Relaxed point defects in GaAs (P63mc)

Each is one defect in a periodic cell, named by the atoms that it adds and removes. Nearby atoms may have rearranged, and its site needn't be the most stable one. Unless it was free, the lattice is the bulk crystal's, which may come from another functional.

Zn in place of one Ga atom (As48Ga47Zn, charge -1), relaxed in r2SCAN:
96
Lattice="0 0 13.1744 11.9821 6.9178 0 0 13.8357 0" pbc="T T T"
Zn 0.006 2.301 0.006
As 0.004 2.309 2.449
As 3.984 2.3 2.453
As 1.986 5.759 2.453
As 5.993 5.765 2.456
As 9.988 5.781 2.453
As 0.001 9.22 2.457
As 3.998 9.225 2.461
As 8.002 9.22 2.453
As 1.996 12.698 2.454
As 5.99 12.681 2.456
As 9.998 12.678 2.452
As 7.986 16.144 2.461
Ga 1.964 1.17 3.307
Ga 3.983 4.608 3.277
Ga 7.993 4.618 3.284
Ga 1.995 8.06 3.284
Ga 5.998 8.073 3.283
Ga 10.011 8.09 3.304
Ga 3.979 11.535 3.284
Ga 7.99 11.527 3.277
Ga 11.976 11.498 3.308
Ga 5.976 14.989 3.284
Ga 9.977 14.98 3.283
Ga 11.978 18.45 3.273
As 3.991 4.61 5.747
As 0 11.532 5.744
As 7.989 11.528 5.747
As 7.985 4.612 5.751
As 1.994 8.069 5.751
As 5.992 8.071 5.751
As 9.981 8.067 5.768
As 3.995 11.529 5.751
As 11.981 11.532 5.772
As 1.999 14.985 5.772
As 5.99 14.989 5.751
As 9.986 14.988 5.751
Ga 0.002 2.304 6.609
Ga 2 5.765 6.595
Ga 5.989 5.765 6.585
Ga 0.003 9.229 6.584
Ga 3.996 9.222 6.582
Ga 7.991 9.224 6.594
Ga 2.002 12.68 6.593
Ga 5.996 12.683 6.584
Ga 9.986 12.683 6.593
Ga 3.998 16.142 6.594
Ga 7.992 16.141 6.583
Ga 9.987 19.598 6.591
As 5.992 5.765 9.049
As 0.001 9.224 9.049
As 3.996 9.225 9.045
As 5.99 12.684 9.048
As 7.987 16.142 9.045
As 9.987 19.6 9.049
As 0.002 2.308 9.065
As 3.995 2.308 9.051
As 2 5.766 9.052
As 7.989 9.226 9.051
As 1.996 12.68 9.05
As 9.981 12.686 9.051
Ga 3.989 4.611 9.89
Ga 7.985 4.61 9.881
Ga 1.995 8.071 9.882
Ga 5.987 8.071 9.881
Ga 9.976 8.066 9.904
Ga 3.987 11.528 9.883
Ga 7.981 11.529 9.889
Ga 11.975 11.539 9.902
Ga 1.998 14.983 9.905
Ga 5.986 14.988 9.883
Ga 9.977 14.99 9.884
Ga 11.976 18.446 9.89
As 1.986 1.157 12.342
As 3.978 4.604 12.349
As 7.98 4.607 12.342
As 1.999 8.078 12.342
As 5.98 8.067 12.341
As 10 8.08 12.342
As -0.001 11.544 12.348
As 4.003 11.522 12.344
As 8 11.521 12.348
As 11.978 11.509 12.34
As 6.003 14.986 12.343
As 9.984 14.999 12.344
Ga 10.02 12.683 13.15
Ga 1.964 5.763 13.152
Ga 5.982 5.76 13.162
Ga 9.973 5.793 13.153
Ga 0.005 9.237 13.163
Ga 3.997 9.223 13.169
Ga 8.005 9.195 13.152
Ga 2.018 12.708 13.152
Ga 6.005 12.679 13.162
Ga 3.983 16.113 13.152
Ga 7.994 16.143 13.169
